Relaxed structures from a DFT study of these cases:
- an O vacancy with added N near the interface of amorphous HfO2 on amorphous InGa3Zn2O8
- an O vacancy near the interface of amorphous HfO2 on amorphous InGa3Zn2O8

They can include metastable forms and reference structures, such as a clean host or a free molecule. Learned potentials proposed many of the starting structures, and made any amorphous part.

A periodic cell (Ga30Hf40In10NO159Zn20, charge +4, net moment 1 μB), relaxed in r2SCAN:
260
Lattice="11 0 0 0 11 0 0 0 25.96" pbc="T T T"
O 6.365 8.377 0.001
Ga 0.903 4.91 0.194
O 0.647 1.438 0.497
Ga 1.87 9.396 0.574
O 4.585 5.747 0.737
O 4.453 10.944 0.651
O 0.613 8.069 0.83
O 3.496 8.461 0.911
Zn 4.879 1.855 0.966
O 10.334 5.866 0.967
In 9.724 2.414 1.055
O 7.754 9.946 1.354
O 1.906 5.595 1.653
O 7.285 5.855 1.73
Zn 7.337 0.821 1.808
Zn 7.187 7.954 1.791
In 9.832 9.828 1.902
O 1.05 10.387 1.945
Zn 5.793 4.57 2.026
O 3.258 1.962 2.118
O 6.297 2.615 2.126
Ga 4.619 9.765 2.106
Ga 1.463 1.332 2.212
Ga 0.562 6.816 2.308
Zn 2.751 3.849 2.354
In 3.538 6.802 2.434
O 9.153 7.783 2.37
O 9.375 0.88 2.525
O 8.996 3.694 2.52
O 0.893 3.153 2.605
Ga 9.018 5.564 2.554
O 5.37 8.083 2.799
O 5.867 0.044 3.081
O 4.242 4.743 3.294
O 1.751 7.869 3.256
O 3.4 10.149 3.434
Zn 7.614 2.944 3.576
O 10.713 5.774 3.598
Zn 4.115 0.993 3.675
Ga 1.541 9.71 3.715
O 1.228 0.743 4.088
Ga 0.437 4.143 4.113
O 10.374 9.636 4.067
O 8.293 5.992 4.315
In 9.164 7.896 4.536
In 10.142 0.822 4.557
Ga 6.816 10.592 4.575
O 3.752 6.89 4.658
Ga 5.604 7.789 4.652
O 7.204 8.819 4.733
O 8.124 0.834 5.106
O 10.412 2.954 5.117
Ga 3.791 5.014 5.101
O 6.794 3.487 5.156
O 1.953 4.625 5.159
O 3.759 1.858 5.29
Ga 7.4 5.128 5.633
O 1.76 9.438 5.595
O 5.998 6.315 5.683
Ga 2.861 8.02 5.808
O 5.954 0.136 6.126
In 1.998 1.082 6.066
Zn 5.25 2.687 6.11
O 4.647 8.628 6.296
O 9.875 7.792 6.508
O 10.848 0.29 6.621
Zn 0.089 9.286 6.599
O 4.351 4.356 6.762
Ga 7.556 0.979 6.9
Ga 10.583 3.186 6.933
Zn 1.718 5.061 7.073
O 2.144 7.113 7.218
Ga 4.745 10.265 7.157
Zn 5.812 7.219 7.335
O 1.281 2.562 7.368
O 10.805 4.954 7.36
O 8.145 5.175 7.361
O 3.078 10.944 7.537
O 6.422 2.238 7.647
Ga 9.618 6.349 7.61
O 9.225 2.194 7.747
O 8.32 10.668 8.029
Ga 10.009 0.463 8.347
O 7.266 7.65 8.476
In 7.795 3.524 8.713
Ga 4.417 4.431 8.671
O 4.686 6.491 8.744
O 0.321 9.772 8.661
O 5.649 10.269 8.784
O 2.567 4.93 8.891
Ga 2.932 7.005 8.859
Ga 2.137 10.338 9.007
Ga 7.394 9.36 9.101
Zn 1.982 2.564 9.152
Zn 5.557 1.351 9.276
O 4.018 2.678 9.39
O 10.07 6.904 9.384
O 6.127 4.498 9.667
O 3.24 8.972 9.663
Ga 10.547 8.635 9.975
O 2.015 0.777 10.131
O 7.292 1.834 10.111
In 6.314 6.607 10.181
O 9.988 0.889 10.262
O 0.621 3.514 10.255
O 1.84 6.892 10.313
O 8.858 9.337 10.395
O 8.793 4.126 10.603
Ga 4.778 9.815 10.603
Ga 1.523 5.071 10.666
Ga 9.446 5.853 10.839
O 6.352 8.815 10.817
O 5.057 0.559 11.08
Ga 8.293 0.676 11.128
O 0.752 9.182 11.314
Zn 0.664 0.134 11.364
In 3.773 2.147 11.507
In 10.217 2.75 11.539
Zn 6.929 3.341 11.487
O 7.989 6.728 11.466
Ga 2.35 8.206 11.549
O 2.825 4.146 11.685
O 4.879 6.534 11.724
O 10.952 5.719 11.891
Ga 7.985 8.591 12.054
O 3.84 9.178 12.21
O 8.227 2.105 12.537
Ga 4.189 5.059 12.464
O 5.333 3.553 12.606
O 7.994 10.563 12.575
O 0.148 1.268 12.8
O 2.205 6.895 12.891
O 3.027 1.015 13.044
Zn 5.271 7.903 13.012
O 9.714 8.247 13.085
Hf 0.115 6.871 13.626
O 7.023 8.202 13.641
O 0.807 3.462 13.735
N 1.57 4.344 13.667
Zn 3.922 10.34 13.774
Zn 9.692 9.96 13.854
Hf 7.299 0.981 14.138
O 4.09 5.389 14.332
Hf 1.555 1.189 14.383
Zn 7.918 6.797 14.525
O 1.261 8.407 14.549
O 9.627 5.8 14.572
Hf 2.9 7.069 14.806
O 5.723 2.051 14.941
O 7.136 4.903 14.902
O 4.526 8.223 14.856
O 5.628 10.631 14.912
Hf 5.404 4.007 15.035
O 0.07 10.724 15.007
O 8.579 2.324 15.195
O 1.215 5.881 15.24
O 8.4 10.742 15.215
O 2.686 10.742 15.397
O 2.987 2.417 15.533
Hf 9.004 4.242 15.705
O 0.437 2.022 15.906
Hf 9.749 0.948 16.213
Hf 5.992 8.94 16.249
Hf 4.443 0.872 16.262
Hf 1.052 9.446 16.344
O 7.62 7.58 16.37
O 2.383 7.684 16.736
O 10.598 7.911 16.752
O 10.799 4.257 16.892
O 5.346 4.179 17.003
Hf 1.776 2.983 17.157
Hf 0.734 6.242 17.188
O 8.223 4.622 17.413
O 4.619 9.97 17.379
O 5.227 7.419 17.491
O 10.178 10.383 17.525
O 5.888 1.312 17.607
Hf 8.89 8.499 17.845
O 7.276 9.78 17.831
O 9.363 1.917 17.938
Hf 6.651 5.901 17.854
O 3.404 1.916 17.956
O 2.102 4.851 18.008
O 2.039 10.074 17.976
Hf 3.499 8.267 18.425
O 0.906 1.866 18.607
Hf 5.243 2.972 18.802
Hf 10.082 3.718 18.904
O 10.67 5.788 18.907
O 8.034 6.959 18.878
O 1.532 7.572 19.054
Hf 6.471 0.146 19.296
Hf 10.112 0.512 19.292
Hf 2.665 0.524 19.399
O 5.939 4.939 19.405
O 10.014 8.46 19.566
O 3.733 6.58 19.685
O 6.907 2.228 19.781
O 4.655 1.015 19.986
Hf 1.75 5.702 20
O 3.414 9.568 20.043
O 8.729 4.536 20.067
O 8.388 10.872 20.109
O 0.763 10.836 20.247
O 0.66 3.965 20.324
O 4.163 3.505 20.429
O 9.841 2.157 20.507
Hf 9.399 6.478 20.48
Hf 0.792 8.803 20.601
O 6.177 9.836 20.921
O 2.359 1.674 21.14
Hf 4.716 5.405 21.176
O 0.355 6.804 21.321
Hf 7.665 3.306 21.355
O 8.103 7.718 21.408
Hf 0.551 2.35 21.597
O 2.636 5.613 21.781
O 6.622 4.94 21.941
Hf 4.392 9.101 21.866
Hf 8.09 9.665 21.855
Hf 4.225 2.082 22.028
O 5.31 7.232 22.022
O 10.266 9.492 21.966
O 2.297 8.473 22.061
O 9.085 5.571 22.375
O 4.236 0.015 22.516
O 6.256 2.186 22.486
O 4.264 4.03 22.9
O 8.735 2.826 22.997
Hf 7.239 6.68 22.965
Hf 1.68 6.824 23.124
O 0.525 3.518 23.179
O 0.436 0.979 23.277
O 7.216 8.732 23.515
O 8.688 10.798 23.505
Hf 10.67 10.197 23.785
Hf 9.667 4.431 23.939
O 3.206 1.776 24.03
O 0.397 8.271 24.001
O 4.275 8.958 24.017
Hf 7.147 2.193 24.418
O 3.151 6.384 24.417
O 0.348 5.838 24.509
O 5.847 5.974 24.476
O 6.109 0.331 24.636
Hf 3.974 10.907 24.564
Hf 1.31 2.201 24.728
O 8.59 6.5 24.665
Hf 4.188 4.497 24.803
O 1.961 10.413 25.016
O 8.078 3.907 25.137
Hf 7.525 9.989 25.191
O 5.467 3.012 25.392
Hf 10.243 7.402 25.428
Hf 4.686 7.496 25.361
O 9.628 9.427 25.515
O 10.72 3.535 25.558
O 2.381 3.846 25.552
Zn 7.267 5.507 25.824
O 8.223 1.234 25.902

A periodic cell (Ga30Hf40In10NO159Zn20, charge +2, net moment 1 μB), relaxed in r2SCAN:
260
Lattice="11 0 0 0 11 0 0 0 25.96" pbc="T T T"
Ga 0.919 4.92 0.171
O 0.657 1.44 0.481
Ga 1.876 9.399 0.564
O 4.591 5.76 0.741
O 4.452 10.951 0.652
O 0.611 8.082 0.834
O 3.5 8.466 0.908
Zn 4.881 1.861 0.956
O 10.345 5.874 0.956
In 9.745 2.422 1.052
O 7.759 9.956 1.344
O 1.911 5.596 1.643
O 7.281 5.857 1.723
Zn 7.347 0.832 1.793
Zn 7.183 7.962 1.782
In 9.835 9.834 1.88
O 1.062 10.395 1.936
Zn 5.791 4.57 2.016
O 3.257 1.965 2.111
O 6.301 2.616 2.121
Ga 4.617 9.77 2.104
Ga 1.464 1.331 2.203
Zn 2.743 3.85 2.345
Ga 0.566 6.812 2.298
In 3.543 6.803 2.429
O 9.142 7.779 2.357
O 9.381 0.889 2.522
O 8.996 3.704 2.507
Ga 9.013 5.576 2.544
O 0.886 3.148 2.596
O 5.369 8.09 2.799
O 5.865 0.051 3.068
O 1.753 7.869 3.243
O 4.236 4.74 3.283
O 3.396 10.154 3.432
Zn 7.624 2.949 3.571
O 10.708 5.773 3.584
Zn 4.118 0.997 3.673
Ga 1.531 9.709 3.708
O 10.37 9.639 4.027
O 1.219 0.742 4.087
Ga 0.415 4.134 4.107
O 8.288 5.991 4.306
In 9.159 7.904 4.518
In 10.136 0.801 4.57
O 3.747 6.886 4.649
Ga 6.814 10.601 4.564
Ga 5.601 7.8 4.657
O 7.206 8.829 4.712
O 8.12 0.831 5.111
O 10.389 2.94 5.101
O 6.765 3.498 5.126
O 1.934 4.636 5.131
Ga 3.773 5.009 5.087
O 3.74 1.893 5.264
Ga 7.386 5.128 5.625
O 1.736 9.427 5.577
O 6.006 6.336 5.687
Ga 2.86 8.027 5.797
O 5.931 0.148 6.095
In 1.996 1.087 6.058
Zn 5.231 2.698 6.114
O 4.646 8.632 6.268
O 9.867 7.788 6.472
O 10.833 0.255 6.656
O 4.332 4.376 6.745
Zn 0.11 9.248 6.662
Ga 7.53 0.969 6.912
Ga 10.549 3.182 6.927
Zn 1.687 5.09 7.044
O 2.115 7.146 7.204
Ga 4.76 10.258 7.154
O 1.261 2.574 7.323
O 10.776 4.962 7.288
O 8.124 5.159 7.345
Zn 5.812 7.215 7.354
O 3.073 10.917 7.489
O 6.389 2.232 7.636
Ga 9.581 6.349 7.572
O 9.172 2.19 7.707
O 8.281 10.642 8.035
Ga 9.946 0.472 8.348
O 7.257 7.647 8.493
In 7.744 3.516 8.739
Ga 4.379 4.457 8.666
O 4.638 6.531 8.736
O 0.369 9.669 8.684
O 5.639 10.272 8.771
O 2.525 4.982 8.851
Ga 2.889 7.05 8.865
Ga 2.149 10.309 8.97
Zn 1.945 2.534 9.126
Ga 7.379 9.343 9.18
Zn 5.508 1.357 9.277
O 10.037 6.908 9.318
O 3.971 2.705 9.351
O 6.068 4.544 9.623
O 3.23 8.961 9.658
Ga 10.573 8.594 10.02
O 2.031 0.759 10.056
O 7.229 1.857 10.12
O 9.944 0.85 10.203
O 0.573 3.438 10.192
In 6.248 6.638 10.217
O 1.763 6.927 10.302
O 8.884 9.253 10.435
O 8.707 4.138 10.576
Ga 1.479 5.016 10.566
Ga 4.736 9.812 10.618
Ga 9.319 5.875 10.717
O 6.293 8.813 10.81
O 4.941 0.57 11.02
Zn 0.589 0.277 11.198
Ga 8.31 0.779 11.167
O 0.734 9.26 11.428
In 3.742 2.196 11.514
Zn 6.923 3.331 11.548
O 7.934 6.743 11.483
O 2.786 4.175 11.635
O 10.877 5.618 11.646
Ga 2.31 8.162 11.602
In 10.269 3.013 11.817
O 4.798 6.564 11.75
Ga 8.146 8.616 12.176
O 3.785 9.16 12.244
O 8.248 2.134 12.538
Ga 4.128 5.058 12.473
O 7.858 10.578 12.502
O 5.284 3.559 12.59
O 0.225 1.274 12.745
O 2.053 6.826 12.902
Zn 5.313 7.947 12.998
O 9.866 7.978 13.003
O 3.115 1.065 13.12
Zn 0.01 9.406 13.469
N 0.118 4.026 13.579
Hf 0.052 6.284 13.552
O 7.062 8.207 13.66
Zn 3.818 10.317 13.839
Hf 7.336 0.838 14.141
O 1.186 3.436 14.065
Hf 1.521 1.363 14.281
O 4.022 5.383 14.322
O 1.594 8.709 14.491
Zn 7.763 6.728 14.574
O 9.447 5.807 14.695
Hf 2.883 7.116 14.773
O 5.832 2.036 14.949
O 4.59 8.168 14.878
O 5.598 10.605 14.911
O 0.099 10.728 14.899
O 8.694 2.261 15.118
Hf 5.193 3.908 15.128
O 7.004 4.877 15.141
O 1.213 5.966 15.236
O 8.281 10.703 15.383
O 2.739 10.934 15.496
O 3.319 2.666 15.638
Hf 8.969 4.161 15.714
Hf 9.766 0.841 16.131
O 0.611 1.832 16.074
Hf 4.499 0.905 16.239
Hf 6.028 8.947 16.256
O 7.628 7.562 16.402
Hf 1.156 9.551 16.353
O 2.414 7.721 16.729
O 10.676 7.971 16.725
O 10.832 4.234 16.855
O 5.312 4.165 17.097
Hf 1.842 3.001 17.161
Hf 0.749 6.282 17.168
O 4.671 9.944 17.415
O 8.298 4.501 17.512
O 5.266 7.396 17.505
O 10.263 10.378 17.525
O 5.917 1.306 17.648
Hf 6.697 5.85 17.785
Hf 8.933 8.486 17.812
O 9.414 1.893 17.874
O 7.319 9.75 17.895
O 3.411 1.884 17.995
O 2.115 4.883 18.016
O 2.088 10.089 18.025
Hf 3.557 8.271 18.415
O 0.933 1.956 18.72
Hf 5.271 2.966 18.825
Hf 10.067 3.726 18.835
O 8.09 6.921 18.84
O 10.684 5.802 18.876
O 1.567 7.586 19.055
Hf 10.148 0.553 19.25
Hf 6.513 0.138 19.297
Hf 2.696 0.54 19.428
O 5.99 4.953 19.41
O 10.036 8.456 19.56
O 3.771 6.59 19.689
O 6.947 2.229 19.797
O 4.688 1.029 20.03
Hf 1.771 5.715 19.985
O 8.775 4.547 20.099
O 3.468 9.568 20.055
O 8.433 10.889 20.114
O 0.779 10.851 20.254
O 4.18 3.521 20.437
O 0.653 4.026 20.358
O 9.828 2.181 20.493
Hf 9.422 6.482 20.456
Hf 0.812 8.816 20.572
O 6.212 9.844 20.936
Hf 4.757 5.419 21.146
O 2.386 1.683 21.177
Hf 7.71 3.308 21.34
O 0.378 6.822 21.314
O 8.115 7.72 21.392
Hf 0.567 2.383 21.54
O 2.668 5.631 21.772
Hf 8.128 9.67 21.835
O 6.655 4.943 21.948
Hf 4.423 9.108 21.859
Hf 4.256 2.087 22.025
O 5.337 7.24 22.026
O 10.288 9.488 21.967
O 2.315 8.492 22.06
O 9.115 5.602 22.395
O 4.262 0.02 22.527
O 6.284 2.193 22.5
O 4.286 4.034 22.899
O 8.76 2.826 23.002
Hf 7.263 6.687 22.954
Hf 1.7 6.84 23.096
O 0.534 3.515 23.168
O 0.451 0.987 23.263
O 7.239 8.742 23.508
O 8.707 10.805 23.5
Hf 10.69 10.209 23.771
Hf 9.693 4.43 23.921
O 3.226 1.78 24.046
O 0.419 8.281 24.003
O 4.288 8.962 24.021
Hf 7.166 2.21 24.413
O 3.16 6.39 24.415
O 0.364 5.847 24.497
O 5.856 5.981 24.477
Hf 3.986 10.911 24.563
O 6.124 0.343 24.651
Hf 1.32 2.204 24.703
O 8.59 6.535 24.679
Hf 4.199 4.505 24.788
O 1.972 10.415 25.009
O 8.095 3.925 25.126
Hf 7.54 9.993 25.174
O 5.483 3.029 25.398
Hf 10.258 7.409 25.414
Hf 4.695 7.498 25.353
O 2.393 3.854 25.541
O 9.645 9.441 25.515
O 10.737 3.544 25.554
Zn 7.279 5.518 25.815
O 8.245 1.25 25.899
O 6.371 8.388 25.956

A periodic cell (Ga30Hf40In10NO159Zn20, charge +1), relaxed in r2SCAN:
260
Lattice="11 0 0 0 11 0 0 0 25.96" pbc="T T T"
Ga 0.904 4.925 0.122
O 0.665 1.465 0.485
Ga 1.853 9.431 0.559
O 4.462 10.955 0.649
O 4.576 5.766 0.742
Zn 4.897 1.865 0.935
O 10.345 5.902 0.928
O 0.486 8.199 0.879
O 3.464 8.472 0.896
In 9.761 2.424 1.048
O 7.782 9.947 1.318
O 1.897 5.618 1.589
O 7.274 5.851 1.707
Zn 7.368 0.823 1.772
Zn 7.171 7.964 1.756
In 9.853 9.797 1.871
Zn 5.773 4.576 1.981
O 1.1 10.431 1.96
O 3.273 1.98 2.101
O 6.299 2.628 2.112
Ga 4.621 9.774 2.091
Ga 1.482 1.344 2.205
Zn 2.74 3.868 2.294
Ga 0.561 6.825 2.267
In 3.539 6.804 2.423
O 9.098 7.754 2.392
O 9.402 0.873 2.507
O 9.005 3.718 2.493
Ga 9.009 5.597 2.54
O 0.902 3.158 2.607
O 5.362 8.089 2.793
O 5.889 0.054 3.054
O 1.77 7.872 3.199
O 4.221 4.741 3.275
O 3.431 10.16 3.448
Zn 7.614 2.98 3.546
O 10.725 5.782 3.565
Zn 4.138 1.014 3.663
Ga 1.573 9.707 3.711
O 10.375 9.621 4.03
O 1.247 0.746 4.107
Ga 0.431 4.151 4.114
O 8.313 5.963 4.329
In 9.151 7.891 4.544
In 10.155 0.798 4.552
Ga 6.821 10.597 4.559
O 3.746 6.873 4.659
Ga 5.595 7.787 4.652
O 7.195 8.82 4.725
O 8.139 0.814 5.104
O 10.415 2.942 5.105
O 6.801 3.476 5.145
Ga 3.77 4.986 5.089
O 1.936 4.626 5.166
O 3.76 1.921 5.254
O 1.741 9.366 5.567
Ga 7.408 5.112 5.65
O 6.013 6.311 5.671
Ga 2.869 7.987 5.839
O 5.934 0.155 6.087
In 2.01 1.144 6.071
Zn 5.26 2.688 6.13
O 4.655 8.619 6.281
O 9.861 7.779 6.508
O 10.865 0.285 6.628
Zn 0.101 9.262 6.616
O 4.337 4.355 6.759
Ga 7.553 0.975 6.898
Ga 10.565 3.183 6.929
Zn 1.724 5.033 7.115
Ga 4.76 10.261 7.147
O 2.152 7.088 7.246
O 10.796 4.96 7.295
Zn 5.805 7.197 7.336
O 1.281 2.605 7.378
O 8.15 5.136 7.373
O 3.074 10.923 7.465
Ga 9.602 6.337 7.625
O 6.419 2.222 7.659
O 9.207 2.181 7.724
O 8.318 10.635 7.979
Ga 9.994 0.438 8.347
O 7.282 7.623 8.441
O 0.358 9.681 8.616
Ga 4.407 4.414 8.688
O 4.677 6.489 8.737
In 7.813 3.492 8.775
O 5.672 10.268 8.753
O 2.572 4.934 8.927
Ga 2.932 7.026 8.904
Ga 2.148 10.3 8.956
Ga 7.408 9.335 9.087
Zn 1.919 2.564 9.213
Zn 5.549 1.36 9.316
O 3.995 2.68 9.423
O 10.119 6.839 9.392
O 6.122 4.498 9.617
O 3.28 8.947 9.56
O 2.031 0.748 10.045
Ga 10.586 8.593 9.972
O 7.289 1.846 10.139
O 10.007 0.8 10.203
In 6.3 6.58 10.174
O 0.557 3.544 10.271
O 8.881 9.227 10.332
O 1.839 6.878 10.365
Ga 4.762 9.775 10.578
O 8.776 4.11 10.681
Ga 1.536 5.04 10.72
O 6.345 8.785 10.768
Ga 9.452 5.835 10.859
O 5.005 0.523 11.047
Ga 8.394 0.78 11.172
Zn 0.64 0.175 11.28
O 0.791 9.207 11.274
O 7.973 6.699 11.429
In 3.735 2.112 11.569
Zn 6.979 3.339 11.566
O 4.865 6.492 11.722
Ga 2.301 8.162 11.652
O 2.766 4.096 11.788
In 10.337 3.058 11.934
O 10.919 5.614 11.973
Ga 8.01 8.563 11.998
O 3.83 9.119 12.18
Ga 4.141 5.038 12.496
O 8.039 10.53 12.505
O 0.438 1.436 12.632
O 8.219 2.074 12.598
O 5.343 3.562 12.588
O 2.203 6.8 12.93
Zn 5.286 7.85 13.018
O 9.757 8.152 12.987
O 3.093 0.954 13.124
O 7.055 8.176 13.581
Hf 0.114 6.804 13.723
Zn 9.624 9.838 13.806
Zn 3.909 10.259 13.79
O 10.502 3.605 14.004
Hf 7.243 0.92 14.173
Hf 1.504 1.235 14.394
O 4.134 5.361 14.358
Zn 7.893 6.785 14.552
O 1.284 8.376 14.569
O 7.253 4.859 14.822
O 9.636 5.983 14.82
O 4.552 8.203 14.843
O 0.037 10.679 14.767
O 5.591 2.02 14.867
Hf 2.908 7.038 14.856
N 10.955 2.612 14.981
Hf 5.511 3.999 14.983
O 5.636 10.603 14.974
O 8.431 10.695 15.173
O 8.289 2.26 15.289
O 1.281 5.817 15.272
O 2.764 10.669 15.401
O 2.944 2.442 15.518
Hf 9.205 4.127 15.603
Hf 9.808 1.02 16.019
Hf 4.361 0.912 16.201
Hf 5.976 8.936 16.316
Hf 1.064 9.638 16.308
O 7.609 7.587 16.382
O 0.889 1.069 16.499
O 2.429 7.692 16.757
O 10.665 7.975 16.762
O 5.435 4.175 16.954
O 10.893 4.261 16.973
Hf 1.618 2.918 17.054
Hf 0.781 6.282 17.186
O 8.361 4.612 17.407
O 5.244 7.391 17.503
O 4.633 9.961 17.502
O 10.103 10.396 17.466
O 5.821 1.332 17.566
O 9.444 1.987 17.805
Hf 6.778 5.876 17.811
Hf 8.948 8.539 17.794
O 7.278 9.792 17.8
O 3.329 1.933 17.935
O 2.106 4.849 18.078
O 2.002 10.033 18.062
Hf 3.515 8.277 18.43
Hf 5.201 2.999 18.733
O 0.84 2.056 18.864
Hf 10.022 3.787 18.86
O 10.674 5.841 18.908
O 8.081 6.992 18.862
O 1.556 7.562 19.065
Hf 6.423 0.139 19.206
Hf 10.087 0.591 19.161
Hf 2.627 0.569 19.383
O 5.949 4.946 19.358
O 10.04 8.495 19.546
O 6.866 2.239 19.711
O 3.773 6.63 19.714
O 4.619 1.029 19.968
Hf 1.747 5.688 19.98
O 8.366 10.902 20.037
O 8.703 4.62 20.102
O 3.346 9.591 20.086
O 0.689 10.915 20.249
O 4.161 3.528 20.404
O 9.698 2.211 20.461
O 0.544 4.084 20.456
Hf 9.428 6.533 20.475
Hf 0.833 8.859 20.525
O 6.149 9.836 20.85
Hf 4.746 5.424 21.123
O 2.363 1.675 21.169
Hf 7.67 3.279 21.266
O 0.37 6.88 21.322
O 8.079 7.748 21.381
Hf 0.512 2.334 21.455
O 2.658 5.636 21.771
Hf 4.388 9.116 21.843
Hf 8.07 9.702 21.774
O 6.651 4.955 21.918
O 10.239 9.485 21.936
Hf 4.233 2.089 21.979
O 5.307 7.243 22.027
O 2.295 8.521 22.077
O 9.116 5.67 22.433
O 4.275 0.027 22.514
O 6.266 2.188 22.458
O 8.737 2.816 22.938
O 4.278 4.027 22.874
Hf 7.228 6.709 22.942
O 0.519 3.457 23.132
Hf 1.681 6.863 23.068
O 0.422 0.968 23.235
O 8.649 10.831 23.449
O 7.146 8.791 23.454
Hf 10.63 10.208 23.72
Hf 9.72 4.379 23.835
O 3.222 1.786 24.019
O 0.429 8.31 24.014
O 4.25 8.973 24.014
Hf 7.164 2.229 24.375
O 3.131 6.386 24.414
O 0.332 5.853 24.457
O 5.825 5.99 24.47
Hf 3.991 10.926 24.549
O 6.118 0.371 24.651
Hf 1.314 2.176 24.67
O 8.504 6.696 24.702
Hf 4.183 4.507 24.753
O 8.085 3.978 25.028
O 1.985 10.47 25.026
Hf 7.513 9.981 25.133
Hf 4.657 7.503 25.338
O 5.483 3.046 25.381
Hf 10.232 7.418 25.377
O 9.598 9.455 25.449
O 10.72 3.547 25.525
O 2.377 3.848 25.511
Zn 7.286 5.541 25.788
O 8.239 1.304 25.89
O 6.32 8.416 25.953
